Relaxed structures from a DFT study of SF6 adsorbed on α-cristobalite SiO2(101) with 2.4 OSiMe3 and 2.4 OH per nm²

They can include metastable forms and reference structures, such as a clean host or a free molecule. Learned potentials proposed many of the starting structures, and made any amorphous part.

A slab (C12F6H48O64SSi36), relaxed in r2SCAN+rVV10 with the first 40 atoms held:
167
Lattice="12.8567 0 0 -2.0524 12.6918 0 0 0 33" pbc="T T F"
H 7.08 2.814 5
H 3.353 5.987 5
H -0.375 9.16 5
H 8.755 12.333 5
H 1.73 0.184 5.474
H 10.859 3.357 5.474
H 7.132 6.53 5.474
H 3.405 9.703 5.474
O 5.86 1.102 6.332
O 2.133 4.275 6.332
O 11.262 7.448 6.332
O 7.535 10.621 6.332
Si 6.589 2.542 6.355
Si 2.862 5.715 6.355
Si -0.866 8.888 6.355
Si 8.264 12.061 6.355
Si 2.254 0.294 6.843
O 9.267 0.518 6.773
Si 11.383 3.467 6.843
O 5.539 3.691 6.773
Si 7.656 6.64 6.843
O 1.812 6.864 6.773
Si 3.929 9.813 6.843
O 10.941 10.037 6.773
O 0 2.816 6.898
O 9.129 5.989 6.898
O 5.402 9.162 6.898
O 1.675 12.335 6.898
Si 5.232 0.017 7.345
O 2.383 1.84 7.29
Si 1.505 3.19 7.345
O 11.512 5.013 7.29
Si 10.634 6.363 7.345
O 7.785 8.186 7.29
Si 6.907 9.536 7.345
O 4.058 11.358 7.29
O 7.806 2.577 7.414
O 4.078 5.75 7.414
O 0.351 8.923 7.414
O 9.48 12.096 7.414
Si 9.104 1.722 7.834
Si 5.377 4.891 7.848
Si 1.649 8.069 7.84
O 10.41 2.671 7.866
O 6.681 5.845 7.866
O 2.957 9.016 7.866
Si 10.778 11.235 7.854
O -0.774 12.19 7.865
O 5.275 0.637 8.835
O 1.527 3.803 8.848
O 10.675 6.998 8.829
O 6.936 10.15 8.847
O 8.877 1.121 9.308
O 5.184 4.297 9.337
O 1.429 7.487 9.325
O 10.584 10.641 9.344
O 9.584 5.079 10.221
O 2.102 11.421 10.243
Si 4.826 0.198 10.32
O 0.47 1.896 10.291
Si 10.234 6.558 10.317
O 5.856 8.237 10.261
Si 6.498 9.718 10.341
Si 1.11 3.378 10.352
O 11.086 0.57 10.654
Si 9.593 1.165 10.749
O 3.62 6.936 10.691
O 7.363 3.766 10.763
Si 5.853 4.332 10.808
Si 2.125 7.533 10.779
O -0.12 10.098 10.798
Si -1.627 10.675 10.83
O 3.723 1.237 10.875
O 9.126 7.583 10.887
O 5.39 10.739 10.93
O 0.008 4.396 10.957
O 6.097 0.245 11.31
Si 12.541 0.888 11.288
O 9.689 2.677 11.319
O 2.39 3.436 11.334
Si 8.87 4.068 11.268
O 11.511 6.603 11.299
Si 5.093 7.236 11.28
Si 1.38 10.431 11.308
O 5.908 5.846 11.389
O 2.204 9.039 11.372
O 7.754 9.762 11.351
O -1.555 12.19 11.4
O 8.712 0.257 11.738
O 4.975 3.405 11.79
O 1.257 6.611 11.767
O 10.332 9.761 11.811
Si 5.304 12.075 11.842
Si 3.621 2.522 11.85
Si -0.1 5.739 11.857
Si 8.99 8.862 11.875
O 12.442 1.496 12.788
O 8.933 4.667 12.773
O 5.048 7.843 12.786
O 1.42 11.064 12.801
H 12.076 2.379 12.9
H 4.651 8.71 12.916
H 1.069 11.951 12.932
H 8.451 5.479 12.959
O 3.375 1.993 13.348
O -0.314 5.372 13.407
O 8.732 8.339 13.366
O 5.128 11.702 13.395
H -0.031 8.462 13.524
H 7.531 2.168 13.594
H 5.867 1.66 13.895
H 11.125 8.149 13.872
H 3.813 4.957 14.205
H 6.726 6.107 14.169
H 6.394 9.886 14.223
H 9.81 0.671 14.326
C 6.871 1.686 14.321
C -0.725 8.079 14.278
H 0.895 3.576 14.416
H 2.19 6.789 14.649
H 5.202 4.001 14.718
Si 5.424 12.664 14.732
Si -0.238 6.35 14.762
Si 8.02 8.107 14.845
Si 3.157 2.648 14.867
C 4.154 4.22 14.937
H 0.822 1.928 15.039
H 8.214 5.595 15.009
C 7.425 6.347 14.977
C 9.308 0.056 15.077
C 1.336 2.887 15.137
H -0.662 8.752 15.137
C 6.565 9.239 15.082
H 7.734 11.768 15.075
H 6.845 2.325 15.205
H 5.651 8.665 15.249
C 1.497 6.447 15.423
H 10.459 5.501 15.596
H 1.865 5.5 15.814
H 3.428 11.735 15.831
H 4.108 4.69 15.922
H 6.857 6.256 15.908
H 3.336 0.434 15.956
C 11.479 5.535 15.984
H 6.729 9.876 15.952
H 9.49 0.513 16.053
H 4.843 1.335 16.144
C 3.759 1.426 16.131
H 1.144 3.273 16.142
H 9.624 9.52 16.08
C 4.467 11.892 16.128
H 11.799 4.504 16.152
H 1.527 7.18 16.234
H 10.133 7.832 16.155
C 9.267 8.49 16.172
F 8.873 3.422 16.408
H 4.881 10.923 16.404
H 11.462 6.045 16.95
H 4.471 12.526 17.018
H 3.439 1.746 17.127
H 8.788 8.392 17.15
F 6.905 3.841 17.362
F 8.041 2.005 17.908
S 8.363 3.549 17.888
F 8.678 5.091 17.871
F 9.815 3.254 18.416
F 7.849 3.671 19.371

A slab (C12F6H48O64SSi36), relaxed in r2SCAN+rVV10 with the first 40 atoms held:
167
Lattice="12.8567 0 0 -2.0524 12.6918 0 0 0 33" pbc="T T F"
H 7.08 2.814 5
H 3.353 5.987 5
H -0.375 9.16 5
H 8.755 12.333 5
H 1.73 0.184 5.474
H 10.859 3.357 5.474
H 7.132 6.53 5.474
H 3.405 9.703 5.474
O 5.86 1.102 6.332
O 2.133 4.275 6.332
O 11.262 7.448 6.332
O 7.535 10.621 6.332
Si 6.589 2.542 6.355
Si 2.862 5.715 6.355
Si -0.866 8.888 6.355
Si 8.264 12.061 6.355
Si 2.254 0.294 6.843
O 9.267 0.518 6.773
Si 11.383 3.467 6.843
O 5.539 3.691 6.773
Si 7.656 6.64 6.843
O 1.812 6.864 6.773
Si 3.929 9.813 6.843
O 10.941 10.037 6.773
O 0 2.816 6.898
O 9.129 5.989 6.898
O 5.402 9.162 6.898
O 1.675 12.335 6.898
Si 5.232 0.017 7.345
O 2.383 1.84 7.29
Si 1.505 3.19 7.345
O 11.512 5.013 7.29
Si 10.634 6.363 7.345
O 7.785 8.186 7.29
Si 6.907 9.536 7.345
O 4.058 11.358 7.29
O 7.806 2.577 7.414
O 4.078 5.75 7.414
O 0.351 8.923 7.414
O 9.48 12.096 7.414
Si 9.104 1.722 7.834
Si 5.377 4.891 7.848
Si 1.649 8.069 7.84
O 10.41 2.671 7.866
O 6.681 5.845 7.866
O 2.957 9.016 7.865
Si 10.778 11.235 7.854
O -0.774 12.19 7.865
O 5.275 0.637 8.835
O 1.526 3.803 8.848
O 10.673 6.998 8.83
O 6.936 10.151 8.846
O 8.877 1.121 9.307
O 5.185 4.297 9.336
O 1.43 7.487 9.326
O 10.586 10.64 9.344
O 9.59 5.076 10.225
O 2.106 11.417 10.241
Si 4.829 0.195 10.32
O 0.472 1.895 10.293
Si 10.237 6.557 10.32
O 5.863 8.232 10.258
Si 6.5 9.716 10.34
Si 1.112 3.377 10.353
O 11.088 0.569 10.65
Si 9.594 1.162 10.748
O 3.624 6.936 10.687
O 7.366 3.766 10.759
Si 5.856 4.33 10.807
Si 2.128 7.532 10.778
O -0.117 10.097 10.795
Si -1.624 10.674 10.829
O 3.726 1.231 10.88
O 9.13 7.58 10.895
O 5.391 10.732 10.932
O 0.012 4.394 10.962
O 6.101 0.241 11.309
Si 12.542 0.886 11.287
O 9.689 2.673 11.322
O 2.395 3.435 11.332
Si 8.872 4.065 11.268
O 11.518 6.604 11.297
Si 5.097 7.234 11.278
O 7.759 9.762 11.346
Si 1.382 10.429 11.306
O 5.91 5.843 11.391
O 2.206 9.037 11.372
O -1.553 12.189 11.399
O 8.716 0.25 11.736
O 4.979 3.4 11.789
O 1.263 6.609 11.768
O 10.336 9.76 11.811
Si 5.307 12.07 11.843
Si 3.624 2.52 11.851
Si -0.096 5.739 11.86
Si 8.993 8.863 11.877
O 12.439 1.493 12.788
O 8.931 4.661 12.775
O 5.051 7.845 12.782
O 1.422 11.063 12.799
H 12.063 2.371 12.9
H 4.659 8.714 12.908
H 1.071 11.95 12.93
H 8.449 5.473 12.961
O 3.376 1.997 13.351
O -0.314 5.376 13.41
O 8.731 8.351 13.37
O 5.129 11.697 13.395
H -0.027 8.462 13.528
H 7.543 2.162 13.594
H 5.874 1.661 13.872
H 11.126 8.156 13.869
H 3.803 4.967 14.19
H 6.735 6.113 14.158
H 6.395 9.902 14.25
H 9.814 0.596 14.303
C 6.871 1.683 14.312
C -0.725 8.082 14.28
H 0.89 3.575 14.415
H 5.196 4.017 14.703
H 2.183 6.787 14.666
Si 5.414 12.661 14.734
Si -0.246 6.352 14.766
Si 8.019 8.111 14.848
Si 3.157 2.658 14.866
C 4.149 4.235 14.924
H 0.827 1.927 15.038
H 8.218 5.599 15.004
C 7.428 6.35 14.971
C 9.294 0.055 15.097
C 1.335 2.889 15.136
H -0.663 8.756 15.138
C 6.555 9.23 15.092
H 6.836 2.325 15.194
H 5.642 8.649 15.227
H 7.709 11.767 15.193
C 1.487 6.445 15.436
H 10.444 5.51 15.594
H 1.851 5.498 15.828
H 3.406 11.748 15.824
H 4.106 4.71 15.907
H 6.853 6.252 15.896
H 3.342 0.455 15.975
H 9.464 0.598 16.031
C 11.464 5.538 15.983
H 6.702 9.842 15.983
C 3.766 1.449 16.138
H 4.85 1.357 16.148
H 1.14 3.273 16.141
H 11.779 4.504 16.146
H 9.622 9.527 16.081
C 4.446 11.891 16.123
H 1.514 7.177 16.249
H 10.131 7.839 16.158
C 9.266 8.498 16.174
F 8.824 3.449 16.394
H 4.849 10.915 16.391
H 11.449 6.043 16.952
H 4.456 12.517 17.018
H 3.45 1.778 17.132
H 8.787 8.401 17.153
F 6.83 3.863 17.296
F 8.585 5.119 17.849
F 7.956 2.032 17.873
S 8.274 3.577 17.86
F 9.712 3.287 18.427
F 7.72 3.7 19.328

A slab (C12F6H48O64SSi36), relaxed in r2SCAN+rVV10 with the first 40 atoms held:
167
Lattice="12.8567 0 0 -2.0524 12.6918 0 0 0 33" pbc="T T F"
H 7.08 2.814 5
H 3.353 5.987 5
H -0.375 9.16 5
H 8.755 12.333 5
H 1.73 0.184 5.474
H 10.859 3.357 5.474
H 7.132 6.53 5.474
H 3.405 9.703 5.474
O 5.86 1.102 6.332
O 2.133 4.275 6.332
O 11.262 7.448 6.332
O 7.535 10.621 6.332
Si 6.589 2.542 6.355
Si 2.862 5.715 6.355
Si -0.866 8.888 6.355
Si 8.264 12.061 6.355
Si 2.254 0.294 6.843
O 9.267 0.518 6.773
Si 11.383 3.467 6.843
O 5.539 3.691 6.773
Si 7.656 6.64 6.843
O 1.812 6.864 6.773
Si 3.929 9.813 6.843
O 10.941 10.037 6.773
O 0 2.816 6.898
O 9.129 5.989 6.898
O 5.402 9.162 6.898
O 1.675 12.335 6.898
Si 5.232 0.017 7.345
O 2.383 1.84 7.29
Si 1.505 3.19 7.345
O 11.512 5.013 7.29
Si 10.634 6.363 7.345
O 7.785 8.186 7.29
Si 6.907 9.536 7.345
O 4.058 11.358 7.29
O 7.806 2.577 7.414
O 4.078 5.75 7.414
O 0.351 8.923 7.414
O 9.48 12.096 7.414
Si 9.104 1.722 7.834
Si 5.377 4.891 7.848
Si 1.649 8.069 7.84
O 10.41 2.671 7.866
O 6.681 5.845 7.866
O 2.957 9.016 7.865
Si 10.778 11.235 7.854
O -0.774 12.19 7.865
O 5.275 0.637 8.835
O 1.527 3.802 8.848
O 10.674 6.997 8.83
O 6.936 10.15 8.847
O 8.878 1.121 9.307
O 5.184 4.296 9.336
O 1.431 7.486 9.325
O 10.585 10.64 9.344
O 9.595 5.072 10.223
O 2.109 11.413 10.239
Si 4.83 0.192 10.32
O 0.478 1.891 10.292
Si 10.24 6.553 10.319
O 5.867 8.227 10.259
Si 6.503 9.712 10.341
Si 1.116 3.374 10.353
O 11.091 0.57 10.649
Si 9.596 1.16 10.748
O 3.626 6.935 10.686
O 7.368 3.764 10.753
Si 5.858 4.327 10.805
Si 2.131 7.529 10.777
O -0.116 10.096 10.792
Si -1.624 10.671 10.829
O 3.727 1.225 10.882
O 9.132 7.574 10.896
O 5.392 10.726 10.935
O 0.014 4.389 10.964
O 6.104 0.237 11.306
Si 12.545 0.885 11.287
O 9.689 2.671 11.325
O 2.4 3.432 11.33
Si 8.873 4.063 11.266
O 11.521 6.6 11.295
Si 5.099 7.231 11.278
O 7.762 9.758 11.346
Si 1.384 10.426 11.305
O 5.911 5.838 11.391
O 2.206 9.034 11.373
O -1.553 12.186 11.402
O 8.719 0.245 11.733
O 4.985 3.394 11.786
O 1.267 6.603 11.766
O 10.339 9.755 11.81
Si 5.309 12.067 11.842
Si 3.628 2.517 11.85
Si -0.092 5.735 11.859
Si 8.995 8.858 11.877
O 12.443 1.493 12.787
O 8.927 4.663 12.772
O 5.054 7.84 12.782
O 1.423 11.062 12.797
H 12.069 2.372 12.899
H 4.657 8.707 12.911
H 1.07 11.948 12.926
H 8.446 5.476 12.953
O 3.381 1.996 13.351
O -0.31 5.373 13.409
O 8.733 8.344 13.37
O 5.132 11.699 13.396
H -0.031 8.46 13.522
H 7.554 2.164 13.579
H 5.888 1.667 13.878
H 11.126 8.148 13.874
H 3.815 4.969 14.182
H 6.733 6.104 14.171
H 6.391 9.885 14.24
H 9.826 0.638 14.297
C 6.89 1.69 14.307
C -0.723 8.078 14.279
H 0.9 3.577 14.418
H 5.208 4.018 14.695
H 2.192 6.791 14.652
Si 5.435 12.666 14.727
Si -0.235 6.351 14.764
Si 8.023 8.104 14.848
Si 3.167 2.661 14.866
C 4.161 4.237 14.917
H 0.838 1.929 15.043
H 8.226 5.593 15.001
C 7.434 6.343 14.977
C 9.319 0.052 15.067
C 1.346 2.891 15.139
H -0.658 8.753 15.136
C 6.562 9.227 15.092
H 7.738 11.76 15.097
H 6.866 2.335 15.186
H 5.65 8.648 15.249
C 1.5 6.448 15.425
H 10.461 5.506 15.603
H 1.868 5.501 15.815
H 3.436 11.76 15.839
H 4.12 4.715 15.9
H 6.87 6.244 15.909
H 3.36 0.46 15.977
H 9.506 0.538 16.028
C 11.482 5.534 15.986
H 6.72 9.855 15.97
H 4.867 1.366 16.143
C 3.782 1.455 16.138
H 1.153 3.277 16.143
H 11.799 4.5 16.145
H 9.637 9.515 16.074
C 4.478 11.907 16.13
H 1.53 7.18 16.238
H 10.133 7.823 16.16
C 9.272 8.489 16.172
F 8.913 3.406 16.376
H 4.883 10.934 16.404
H 11.472 6.036 16.956
H 4.493 12.541 17.019
H 3.469 1.786 17.132
H 8.792 8.401 17.152
F 6.936 3.8 17.323
F 8.691 5.07 17.841
F 8.091 1.977 17.87
S 8.395 3.525 17.854
F 9.848 3.246 18.388
F 7.873 3.637 19.335

A slab (C12F6H48O64SSi36), relaxed in r2SCAN+rVV10 with the first 40 atoms held:
167
Lattice="12.8567 0 0 -2.0524 12.6918 0 0 0 33" pbc="T T F"
H 7.08 2.814 5
H 3.353 5.987 5
H -0.375 9.16 5
H 8.755 12.333 5
H 1.73 0.184 5.474
H 10.859 3.357 5.474
H 7.132 6.53 5.474
H 3.405 9.703 5.474
O 5.86 1.102 6.332
O 2.133 4.275 6.332
O 11.262 7.448 6.332
O 7.535 10.621 6.332
Si 6.589 2.542 6.355
Si 2.862 5.715 6.355
Si -0.866 8.888 6.355
Si 8.264 12.061 6.355
Si 2.254 0.294 6.843
O 9.267 0.518 6.773
Si 11.383 3.467 6.843
O 5.539 3.691 6.773
Si 7.656 6.64 6.843
O 1.812 6.864 6.773
Si 3.929 9.813 6.843
O 10.941 10.037 6.773
O 0 2.816 6.898
O 9.129 5.989 6.898
O 5.402 9.162 6.898
O 1.675 12.335 6.898
Si 5.232 0.017 7.345
O 2.383 1.84 7.29
Si 1.505 3.19 7.345
O 11.512 5.013 7.29
Si 10.634 6.363 7.345
O 7.785 8.186 7.29
Si 6.907 9.536 7.345
O 4.058 11.358 7.29
O 7.806 2.577 7.414
O 4.078 5.75 7.414
O 0.351 8.923 7.414
O 9.48 12.096 7.414
Si 9.104 1.723 7.833
Si 5.377 4.892 7.847
Si 1.649 8.068 7.84
O 10.411 2.671 7.866
O 6.681 5.845 7.866
O 2.957 9.016 7.865
Si 10.778 11.235 7.854
O -0.774 12.19 7.866
O 5.278 0.635 8.835
O 10.68 6.999 8.829
O 6.93 10.15 8.848
O 1.524 3.799 8.85
O 8.879 1.124 9.308
O 5.182 4.296 9.334
O 1.432 7.485 9.326
O 10.585 10.64 9.345
O 9.594 5.075 10.216
O 2.105 11.416 10.241
Si 4.828 0.194 10.319
O 0.476 1.895 10.306
Si 10.239 6.556 10.315
O 5.857 8.235 10.265
Si 6.497 9.717 10.343
Si 1.114 3.378 10.357
O 11.088 0.574 10.654
Si 9.594 1.167 10.749
O 7.368 3.765 10.746
O 3.623 6.932 10.693
Si 5.858 4.328 10.802
Si 2.129 7.531 10.779
O -0.118 10.096 10.796
Si -1.627 10.671 10.831
O 3.722 1.232 10.871
O 9.128 7.581 10.878
O 5.39 10.734 10.943
O 0.014 4.395 10.966
O 6.097 0.242 11.312
Si 12.542 0.884 11.295
O 9.688 2.678 11.326
O 2.4 3.438 11.332
Si 8.87 4.07 11.262
O 11.514 6.602 11.3
Si 5.097 7.23 11.283
O 7.758 9.762 11.346
Si 1.382 10.428 11.306
O 5.913 5.84 11.388
O 2.207 9.037 11.371
O -1.557 12.185 11.405
O 8.715 0.255 11.734
Si 3.628 2.518 11.845
O 4.986 3.394 11.783
O 1.261 6.61 11.769
O 10.334 9.755 11.811
Si 5.306 12.077 11.847
Si -0.097 5.74 11.863
Si 8.99 8.856 11.87
O 12.434 1.482 12.8
O 8.918 4.678 12.764
O 5.054 7.832 12.79
O 1.423 11.062 12.8
H 12.062 2.362 12.916
H 8.444 5.497 12.939
H 4.666 8.703 12.922
H 1.072 11.948 12.932
O 3.386 1.991 13.344
O -0.315 5.38 13.415
O 8.723 8.323 13.355
O 5.131 11.72 13.405
H 0.005 8.459 13.513
H 7.644 2.172 13.575
H 5.965 1.767 13.935
H 11.154 8.18 13.855
H 3.785 4.976 14.135
H 9.89 0.466 14.222
C 6.982 1.732 14.327
H 6.774 6.089 14.306
C -0.699 8.096 14.267
H 6.416 9.906 14.268
H 0.904 3.582 14.424
H 5.194 4.049 14.65
H 2.198 6.786 14.664
Si 5.467 12.684 14.731
Si -0.236 6.364 14.765
Si 3.174 2.671 14.853
C 4.146 4.26 14.878
Si 8.056 8.127 14.859
H 0.848 1.921 15.008
H 8.324 5.622 15.046
C 9.352 0.032 15.067
C 1.351 2.882 15.132
C 7.518 6.356 15.064
H -0.626 8.775 15.12
C 6.566 9.215 15.096
H 7.032 2.375 15.21
H 5.659 8.617 15.196
H 7.726 11.742 15.269
C 1.498 6.451 15.433
H 10.459 5.524 15.633
H 1.856 5.504 15.831
H 9.547 0.664 15.938
H 4.106 4.751 15.853
H 9.714 9.608 15.911
H 3.463 11.812 15.871
H 3.424 0.481 15.977
C 11.485 5.565 16.003
H 7.017 6.261 16.032
H 6.685 9.805 16.006
F 10.563 12.217 16.047
H 4.915 1.419 16.104
C 3.829 1.485 16.124
H 1.15 3.243 16.144
C 9.333 8.607 16.124
C 4.51 11.947 16.146
H 11.81 4.537 16.181
H 1.526 7.187 16.242
H 10.181 7.927 16.159
H 4.908 10.97 16.418
H 11.484 6.088 16.962
H 4.547 12.585 17.032
H 3.532 1.814 17.123
H 8.876 8.63 17.117
F 11.874 1.133 17.398
F 1.14 0.472 17.515
S 10.547 12.443 17.603
F 9.151 11.722 17.699
F -1.582 11.062 17.811
F 10.533 12.668 19.162
